Relaxed structures from a DFT study of the Al vacancy at the threading screw (c-type) dislocation in AlN (P63mc)

They can include metastable forms and reference structures, such as a clean host or a free molecule. Learned potentials proposed many of the starting structures, and made any amorphous part.

The defect in the dipole's cell (Al335N336, charge -3), relaxed in r2SCAN:
671
Lattice="17.0646 -18.8737 2.4891 20.2065 18.8737 -2.4891 0 0 9.9566" pbc="T T T"
N 26.626 11.65 -1.397
N 17.347 11.728 -1.295
N 15.789 14.441 -1.253
N 20.441 11.704 -1.17
N 23.541 11.681 -1.205
Al 14.228 9.932 -1.017
N 18.882 14.427 -1.025
N 21.991 14.402 -0.992
Al 26.667 9.852 -0.863
Al 15.8 7.246 -0.837
Al 25.124 7.156 -0.759
Al 17.338 9.923 -0.752
Al 15.772 12.62 -0.79
Al 18.894 7.203 -0.66
Al 23.561 9.871 -0.678
N 20.438 17.113 -0.716
Al 23.583 4.467 -0.568
Al 22.01 7.179 -0.635
Al 20.447 9.893 -0.639
Al 18.885 12.604 -0.574
Al 25.115 12.564 -0.642
Al 20.454 4.491 -0.507
Al 22.002 12.58 -0.534
Al 17.317 15.302 -0.409
Al 20.441 15.28 -0.32
N 34.386 1.79 -0.161
N 4.922 4.516 -0.064
N 7.992 4.634 0.147
Al 1.814 0.878 0.163
Al 4.921 0.877 0.164
Al 35.969 0.872 0.235
N 31.193 1.673 0.195
N 9.357 2.109 0.187
Al 7.985 0.951 0.326
N 32.831 4.447 0.281
Al 32.848 0.843 0.406
N 9.6 7.249 0.402
Al 6.475 3.604 0.531
N 11.161 9.938 0.535
N 29.844 -4.46 0.647
Al 11.024 1.214 0.553
N 11.164 4.553 0.58
N 29.746 4.433 0.685
N 12.718 7.246 0.747
Al 12.647 -3.545 0.761
Al 28.233 -3.54 0.816
Al 7.994 6.371 0.823
Al 26.645 -6.24 0.851
N 12.813 1.907 0.944
Al 9.496 3.761 0.922
N 28.2 7.142 0.878
N 14.263 9.946 0.885
Al 31.31 3.447 0.989
N 26.633 9.839 1.037
N 7.943 -4.523 1.086
Al 29.859 0.385 1.094
N 28.37 1.582 1.102
N 26.684 4.404 1.095
N 14.27 4.551 1.052
N 25.106 7.141 1.141
N 15.817 7.234 1.064
N 15.799 12.671 1.112
Al 11.118 -6.289 1.166
Al 11.128 6.335 1.158
N 18.902 7.198 1.243
N 17.356 9.938 1.15
N 23.548 9.874 1.224
Al 9.569 -9.012 1.328
Al 29.736 -6.227 1.269
N 23.571 4.441 1.336
N 17.347 4.484 1.305
Al 29.783 6.216 1.29
N 22.005 7.172 1.268
Al 12.678 9.034 1.313
N 20.45 9.9 1.264
N 18.898 12.627 1.326
N 25.088 12.577 1.261
N 4.885 -4.49 1.397
N 20.453 4.47 1.397
N 21.995 12.596 1.367
N 15.76 1.747 1.499
N 25.172 1.712 1.476
Al 28.279 3.449 1.514
Al 12.67 3.636 1.493
Al 14.231 6.344 1.547
Al 28.224 8.938 1.471
Al 14.219 11.736 1.49
N 17.33 15.343 1.485
Al 8.003 -6.325 1.568
Al 9.51 -3.644 1.571
N 6.376 -1.776 1.603
N 9.351 -1.797 1.571
N 31.38 -1.766 1.606
N 18.887 1.767 1.611
N 22.021 1.754 1.611
Al 26.688 6.222 1.62
Al 15.78 9.03 1.623
N 20.441 15.306 1.579
N 3.334 -1.772 1.737
N 34.391 -1.728 1.743
Al 25.112 8.942 1.721
Al 26.651 11.62 1.686
Al 31.279 -3.621 1.797
Al 17.329 6.303 1.791
Al 23.566 6.259 1.835
Al 18.883 9.004 1.805
Al 22 8.977 1.839
Al 17.316 11.73 1.785
Al 15.715 14.462 1.844
N 26.8 -1.022 1.945
N 17.311 -0.934 1.925
N 20.45 -0.929 1.913
N 23.6 -0.946 1.914
Al 25.149 3.546 1.894
Al 15.759 3.598 1.858
Al 20.445 6.288 1.89
Al 20.437 11.693 1.905
Al 23.555 11.667 1.871
Al 6.461 -3.614 1.963
N 14.096 -1.01 2.021
Al 18.882 3.597 2.027
Al 22.011 3.582 2.036
Al 18.864 14.405 2.048
Al 3.353 -3.606 2.132
Al 26.736 0.835 2.106
N 1.806 0.921 2.065
N 4.921 0.926 2.074
Al 14.12 0.909 2.091
N 35.955 0.928 2.132
Al 21.997 14.376 2.084
N 18.874 -3.615 2.207
N 22 -3.612 2.211
Al 10.583 -0.514 2.219
N 8.014 0.955 2.203
N 15.751 -3.638 2.331
N 25.127 -3.621 2.327
Al 7.833 -0.888 2.321
Al 17.304 0.908 2.27
Al 20.445 0.906 2.302
Al 23.592 0.893 2.267
N 32.798 0.954 2.303
N 18.874 -14.382 2.382
N 20.429 -6.292 2.408
N 30.255 -1.069 2.423
Al 4.884 -0.92 2.417
N 6.482 3.632 2.437
Al 20.431 17.07 2.364
N 15.75 -14.394 2.486
N 17.316 -11.701 2.543
N 20.428 -11.676 2.507
N 18.872 -8.994 2.519
N 21.98 -8.964 2.546
N 17.316 -6.312 2.466
N 23.549 -6.284 2.497
Al 1.794 -0.914 2.451
Al 32.841 -0.9 2.51
Al 35.948 -0.91 2.482
N 23.525 -11.621 2.621
N 15.762 -9.024 2.637
Al 18.876 -1.779 2.601
Al 22.016 -1.778 2.601
N 14.195 -11.713 2.726
N 25.106 -8.954 2.723
N 14.205 -6.364 2.668
N 26.671 -6.268 2.745
N 12.631 -3.718 2.664
N 28.268 -3.614 2.682
Al 15.733 -1.778 2.656
Al 25.179 -1.778 2.654
N 11.127 1.157 2.724
Al 3.37 1.78 2.739
N 8.029 6.364 2.722
Al 6.479 1.79 2.84
N 9.565 3.742 2.801
Al 17.327 -15.305 2.939
Al 20.436 -15.297 2.907
N 12.641 -9.029 2.892
Al 17.321 -4.481 2.923
Al 20.434 -4.468 2.864
Al 23.555 -4.459 2.935
Al 28.434 -1.76 2.934
Al 34.387 1.761 2.909
N 31.259 3.537 2.885
N 11.081 -11.723 3.021
Al 4.918 4.49 3.011
Al 14.221 -15.324 3.126
Al 18.882 -12.601 3.066
Al 21.982 -12.577 3.106
Al 20.43 -9.88 3.112
Al 18.879 -7.182 3.051
Al 21.981 -7.158 3.072
N 11.083 -6.349 3.065
Al 14.23 -4.548 3.134
N 11.165 6.335 3.06
Al 15.776 -12.614 3.176
Al 17.332 -9.906 3.155
Al 23.525 -9.841 3.22
N 9.532 -9.027 3.227
Al 15.783 -7.217 3.18
Al 25.093 -7.147 3.242
N 29.784 -6.226 3.176
Al 26.674 -4.437 3.173
Al 12.685 -1.972 3.21
Al 9.578 1.917 3.209
N 29.737 6.225 3.194
N 12.715 9.021 3.213
Al 14.224 -9.92 3.34
Al 32.853 4.447 3.324
Al 7.982 4.558 3.255
Al 12.665 -12.637 3.423
N 9.428 -3.812 3.437
N 28.134 3.527 3.412
N 12.701 3.592 3.391
N 14.259 6.314 3.441
N 28.19 8.94 3.373
N 14.26 11.725 3.388
Al 26.641 -9.838 3.467
Al 12.675 -7.23 3.468
N 7.944 -6.371 3.468
Al 31.227 1.751 3.467
N 26.634 6.242 3.523
Al 9.573 7.231 3.474
N 15.805 9.016 3.522
Al 11.119 -9.933 3.636
Al 28.192 -7.139 3.57
N 25.085 8.952 3.623
Al 11.128 9.934 3.613
N 26.628 11.637 3.587
Al 11.107 -4.558 3.656
N 31.284 -3.471 3.661
N 10.978 -1.364 3.727
Al 11.112 4.543 3.671
N 17.347 6.288 3.691
N 23.539 6.255 3.737
N 18.891 9.002 3.707
N 21.991 8.98 3.741
N 17.334 11.737 3.686
N 15.766 14.482 3.739
Al 9.564 -7.234 3.844
Al 29.72 -4.448 3.799
N 25.08 3.532 3.8
N 15.795 3.571 3.751
Al 29.75 4.418 3.763
N 20.441 6.28 3.791
Al 12.674 7.23 3.833
N 20.44 11.705 3.808
N 23.543 11.684 3.773
N 6.425 -3.589 3.872
N 18.888 3.578 3.926
N 21.985 3.565 3.936
Al 28.222 7.146 3.95
N 3.334 -3.581 4.034
N 14.162 0.846 4
N 26.549 0.785 3.973
N 29.64 0.889 3.956
Al 14.226 9.932 3.962
N 18.883 14.427 3.951
N 21.999 14.405 3.988
Al 9.316 -2.072 4.147
Al 12.471 1.771 4.087
Al 14.212 4.514 4.097
Al 15.778 7.22 4.137
Al 26.665 9.843 4.119
Al 7.964 -4.628 4.207
N 7.891 -0.861 4.161
N 17.315 0.877 4.164
N 20.427 0.879 4.201
N 23.521 0.86 4.162
Al 28.073 1.793 4.192
Al 26.662 4.465 4.181
Al 25.113 7.161 4.217
Al 17.327 9.924 4.223
Al 15.755 12.65 4.182
N 4.881 -0.89 4.321
Al 18.882 7.201 4.316
Al 22.001 7.181 4.343
Al 20.442 9.893 4.339
Al 23.559 9.874 4.3
Al 25.121 12.567 4.335
N 20.451 17.111 4.265
Al 30.907 -1.498 4.43
N 1.785 -0.886 4.353
N 35.93 -0.879 4.381
N 32.761 -0.827 4.375
Al 17.312 4.498 4.377
Al 23.558 4.471 4.411
Al 18.881 12.604 4.402
Al 22.003 12.582 4.445
Al 4.907 -4.513 4.471
N 15.83 -1.844 4.546
N 18.901 -1.815 4.499
N 22.006 -1.814 4.497
N 25.135 -1.834 4.533
Al 15.697 1.796 4.536
Al 20.436 4.493 4.47
N 3.38 1.806 4.639
Al 25.098 1.765 4.587
Al 17.318 15.3 4.563
N 6.514 1.817 4.739
Al 18.86 1.804 4.68
Al 21.987 1.794 4.688
Al 20.446 15.279 4.659
N 17.318 -15.269 4.839
N 20.435 -15.263 4.808
N 17.332 -4.519 4.823
N 20.441 -4.498 4.764
N 23.565 -4.493 4.835
N 28.379 -1.852 4.784
Al 3.348 -1.816 4.827
Al 6.455 -1.819 4.757
Al 34.319 -1.774 4.822
N 34.432 1.813 4.804
N 4.936 4.505 4.915
N 14.199 -15.278 5.019
N 18.881 -12.584 4.967
N 21.992 -12.562 5.008
N 20.438 -9.881 5.014
N 18.883 -7.2 4.952
N 21.996 -7.176 4.973
N 14.275 -4.653 5.029
N 12.957 -2.139 5.027
Al 26.754 -0.951 4.99
Al 17.348 -0.887 4.996
Al 20.448 -0.887 4.987
Al 23.574 -0.899 4.983
N 15.763 -12.595 5.075
N 17.329 -9.911 5.055
N 23.548 -9.848 5.12
N 15.786 -7.254 5.08
N 25.121 -7.168 5.142
N 26.704 -4.486 5.07
Al 14.31 -0.954 5.132
Al 1.825 0.88 5.14
Al 4.943 0.877 5.144
N 9.661 1.881 5.098
N 8.036 4.558 5.143
N 14.205 -9.92 5.24
Al 35.99 0.883 5.203
N 32.879 4.557 5.221
Al 17.318 -17.097 5.258
N 12.639 -12.612 5.316
Al 18.883 -3.578 5.286
Al 21.993 -3.573 5.288
Al 8.102 0.887 5.282
N 31.486 1.995 5.316
N 26.674 -9.846 5.367
N 12.648 -7.249 5.371
Al 15.78 -3.602 5.403
Al 25.11 -3.567 5.408
Al 32.924 0.9 5.435
N 9.607 7.234 5.375
Al 18.881 -14.4 5.459
N 11.087 -9.937 5.538
N 28.242 -7.156 5.47
Al 17.331 -6.292 5.54
Al 20.43 -6.27 5.486
N 11.108 -4.564 5.54
Al 11.247 -1.477 5.541
Al 6.487 3.585 5.524
N 11.159 9.928 5.513
Al 15.77 -14.41 5.566
Al 17.331 -11.707 5.621
Al 20.43 -11.684 5.584
Al 18.88 -8.987 5.595
Al 21.976 -8.961 5.625
Al 23.539 -6.261 5.574
N 11.18 4.554 5.562
Al 23.519 -11.645 5.705
Al 15.786 -9.023 5.716
N 9.533 -7.238 5.747
N 29.818 -4.457 5.688
N 29.724 4.466 5.672
N 12.714 7.238 5.733
Al 14.219 -11.717 5.797
Al 25.086 -8.951 5.8
Al 14.258 -6.368 5.764
Al 26.645 -6.244 5.822
Al 12.795 -3.791 5.802
Al 28.212 -3.511 5.763
Al 29.811 1.268 5.827
Al 9.571 3.605 5.841
Al 8.018 6.327 5.797
N 28.186 7.174 5.851
N 14.26 9.941 5.863
Al 12.671 -9.026 5.972
N 9.446 -1.976 5.987
N 12.733 1.834 6.043
N 28.002 1.856 6.045
Al 31.405 3.682 6.008
N 14.292 4.54 5.983
N 15.818 7.233 6.035
N 26.639 9.871 6.019
Al 11.114 -11.732 6.102
Al 11.129 -6.325 6.15
N 7.952 -4.58 6.093
N 26.619 4.499 6.086
N 25.087 7.178 6.12
N 17.356 9.934 6.125
N 15.799 12.655 6.084
Al 11.123 6.324 6.154
N 18.901 7.203 6.219
N 21.998 7.182 6.246
N 20.45 9.903 6.241
N 23.545 9.89 6.202
N 25.095 12.594 6.236
Al 9.569 -9.025 6.304
Al 29.737 -6.225 6.264
N 17.348 4.494 6.282
N 23.544 4.464 6.313
Al 29.772 6.262 6.262
Al 12.677 9.029 6.292
N 18.901 12.622 6.303
N 21.999 12.602 6.346
N 4.9 -4.481 6.374
N 15.799 1.784 6.442
Al 12.701 3.659 6.421
N 20.445 4.479 6.373
Al 9.553 -3.685 6.532
N 31.243 -1.525 6.479
N 25.074 1.745 6.485
Al 28.188 3.597 6.55
Al 14.237 6.332 6.509
Al 28.225 8.966 6.451
Al 14.214 11.731 6.465
N 17.344 15.322 6.462
Al 8.01 -6.358 6.576
Al 31.257 -3.418 6.642
N 18.886 1.775 6.584
N 21.987 1.766 6.591
Al 26.663 6.285 6.612
Al 15.78 9.027 6.597
N 20.449 15.304 6.558
N 3.373 -1.772 6.727
N 6.528 -1.76 6.655
N 34.391 -1.735 6.723
Al 25.11 8.972 6.702
Al 26.672 11.665 6.663
Al 15.77 3.614 6.838
Al 17.331 6.309 6.767
Al 23.558 6.276 6.814
Al 18.884 9.006 6.782
Al 22 8.985 6.817
Al 17.32 11.721 6.757
Al 23.562 11.68 6.848
Al 15.73 14.424 6.79
N 26.506 -0.986 6.859
N 17.355 -0.933 6.903
N 20.435 -0.927 6.891
N 23.506 -0.941 6.888
Al 11.395 0.941 6.864
Al 25.116 3.577 6.875
Al 20.442 6.294 6.867
Al 20.441 11.694 6.883
Al 6.495 -3.62 6.956
N 14.34 -0.947 6.986
N 1.829 0.92 7.041
N 4.948 0.925 7.039
Al 18.882 3.602 7.002
Al 21.999 3.592 7.015
Al 18.876 14.394 7.027
Al 3.368 -3.606 7.118
Al 14.279 0.888 7.082
Al 26.663 0.876 7.053
N 35.997 0.929 7.103
Al 22.008 14.38 7.062
N 17.329 -17.069 7.157
N 18.877 -3.617 7.19
N 21.98 -3.617 7.192
N 11.45 -0.777 7.155
N 8.13 0.936 7.192
Al 17.322 0.911 7.242
Al 23.546 0.897 7.244
N 15.769 -3.633 7.31
N 25.077 -3.631 7.313
Al 8.25 -1.01 7.294
Al 20.433 0.908 7.28
N 32.937 0.927 7.324
Al 20.451 17.071 7.337
N 18.883 -14.381 7.361
N 17.32 -6.314 7.442
N 20.427 -6.3 7.387
Al 1.819 -0.915 7.429
Al 4.968 -0.92 7.386
Al 32.833 -0.916 7.438
Al 35.958 -0.908 7.449
N 6.497 3.618 7.422
N 15.766 -14.38 7.465
N 17.322 -11.695 7.522
N 20.435 -11.682 7.486
N 18.875 -8.996 7.497
N 21.982 -8.978 7.526
N 23.538 -6.3 7.475
N 23.539 -11.651 7.602
N 15.767 -9.01 7.616
N 28.135 -3.699 7.65
Al 18.885 -1.781 7.587
Al 21.974 -1.783 7.583
Al 25.031 -1.783 7.624
Al 29.905 -0.743 7.608
N 14.212 -11.678 7.698
N 25.1 -8.976 7.7
N 14.213 -6.337 7.664
N 26.641 -6.314 7.722
N 12.67 -3.684 7.651
Al 15.807 -1.786 7.677
N 29.868 1.075 7.703
Al 3.393 1.773 7.715
N 9.575 3.761 7.724
N 8.03 6.378 7.69
Al 20.426 -4.478 7.844
Al 27.929 -1.87 7.782
Al 6.519 1.753 7.782
Al 17.335 -15.301 7.918
Al 20.444 -15.299 7.887
N 12.641 -9.007 7.873
Al 17.325 -4.488 7.898
Al 23.523 -4.477 7.913
Al 12.713 -1.799 7.905
Al 34.465 1.775 7.895
N 31.352 3.643 7.894
Al 18.886 -12.6 8.045
N 11.083 -11.698 8.005
Al 18.878 -7.186 8.03
Al 4.928 4.482 7.991
Al 14.227 -15.296 8.083
Al 21.987 -12.587 8.087
Al 17.333 -9.901 8.134
Al 20.431 -9.886 8.091
Al 21.975 -7.172 8.051
N 11.085 -6.296 8.05
N 11.165 6.339 8.052
Al 15.781 -12.601 8.151
Al 23.526 -9.864 8.198
N 9.533 -8.998 8.206
Al 15.786 -7.205 8.165
Al 25.072 -7.177 8.222
N 29.774 -6.237 8.159
Al 14.234 -4.51 8.154
Al 26.594 -4.508 8.157
Al 31.42 1.805 8.228
Al 7.994 4.577 8.204
N 29.746 6.254 8.162
N 12.715 9.028 8.191
Al 14.23 -9.894 8.319
Al 9.493 2.019 8.305
N 12.831 3.773 8.303
Al 32.922 4.492 8.342
Al 12.694 -12.572 8.401
Al 26.639 -9.852 8.444
Al 12.67 -7.2 8.446
N 9.526 -3.573 8.396
N 28.223 3.528 8.442
N 14.295 6.362 8.411
N 28.192 8.948 8.353
N 14.263 11.723 8.365
Al 28.183 -7.149 8.547
N 7.978 -6.302 8.469
N 26.65 6.241 8.513
Al 9.573 7.232 8.457
N 15.816 9.031 8.499
Al 11.118 -9.906 8.616
Al 11.116 -4.461 8.64
N 31.318 -3.461 8.559
N 11.231 1.509 8.559
Al 11.144 4.522 8.633
N 25.089 8.953 8.603
Al 11.127 9.935 8.591
Al 29.706 -4.432 8.692
N 15.822 3.591 8.748
Al 29.814 4.463 8.75
N 17.36 6.297 8.672
N 23.548 6.255 8.716
N 18.898 9.001 8.686
N 21.994 8.978 8.72
Al 9.578 -7.199 8.832
N 6.45 -3.567 8.847
N 25.113 3.542 8.773
N 20.45 6.278 8.77
Al 12.683 7.236 8.802
N 14.305 0.88 8.942
N 18.908 3.578 8.904
N 22.006 3.565 8.917
Al 28.234 7.154 8.935
N 3.351 -3.578 9.016
N 26.742 0.835 8.955
Al 28.429 1.699 9.025
Al 8.07 -4.483 9.147
N 17.356 0.879 9.144
N 23.582 0.866 9.144
Al 12.887 2.057 9.078
Al 14.279 4.604 9.108
N 8.144 -0.829 9.235
N 20.457 0.878 9.182
Al 26.71 4.444 9.16
N 1.806 -0.886 9.328
N 4.94 -0.877 9.277
N 32.801 -0.911 9.342
N 35.95 -0.88 9.348
Al 17.342 4.507 9.36
Al 4.935 -4.498 9.45
N 18.879 -1.809 9.489
N 22.015 -1.807 9.487
N 25.174 -1.803 9.533
Al 25.195 1.769 9.526
N 15.738 -1.817 9.581
N 29.616 -0.949 9.629
N 3.362 1.805 9.617
Al 15.776 1.801 9.553
N 20.436 -4.492 9.745
Al 31.256 -1.875 9.693
Al 6.563 -1.797 9.66
N 28.35 -1.839 9.734
N 6.45 1.835 9.685
Al 18.892 1.803 9.664
Al 22.026 1.792 9.664
N 17.333 -15.269 9.819
N 20.445 -15.266 9.787
N 17.309 -4.507 9.802
N 23.57 -4.485 9.815
N 12.563 -1.914 9.761
Al 3.388 -1.807 9.788
Al 34.379 -1.802 9.796
Al 9.909 -1.292 9.791
N 18.884 -12.58 9.946
N 18.875 -7.192 9.932
N 14.223 -15.266 9.987
N 21.996 -12.566 9.989
N 17.324 -9.896 10.035
N 20.436 -9.878 9.993
N 21.994 -7.171 9.952
N 14.182 -4.54 10.046
Al 17.307 -0.881 9.986
Al 20.444 -0.886 9.971
Al 23.585 -0.885 9.976
Al 26.749 -0.869 10.013
N 15.769 -12.584 10.052
N 23.546 -9.844 10.098
N 15.762 -7.215 10.063
N 25.12 -7.164 10.124
N 26.714 -4.471 10.06
Al 14.094 -0.948 10.059
Al 17.344 -17.099 10.237
N 14.205 -9.899 10.22
N 12.664 -12.582 10.305
N 26.672 -9.845 10.345
N 12.629 -7.22 10.345
Al 18.871 -3.576 10.265
Al 21.993 -3.571 10.271
Al 18.891 -14.398 10.438
N 28.237 -7.155 10.448
Al 15.753 -3.586 10.392
Al 25.115 -3.56 10.397
Al 15.788 -14.4 10.538
N 11.088 -9.917 10.515
Al 17.322 -6.281 10.523
Al 20.427 -6.266 10.466
N 11.028 -4.509 10.548
Al 17.335 -11.697 10.599
Al 20.433 -11.683 10.563
Al 18.878 -8.981 10.575
Al 21.976 -8.956 10.604
Al 23.538 -6.256 10.556
Al 23.52 -11.64 10.679
Al 15.78 -8.998 10.695
N 9.529 -7.222 10.732
Al 14.218 -6.305 10.733
Al 14.236 -11.694 10.783
Al 25.086 -8.948 10.779
Al 12.669 -9.003 10.949
Al 11.125 -11.711 11.078
N 17.309 -17.075 12.139
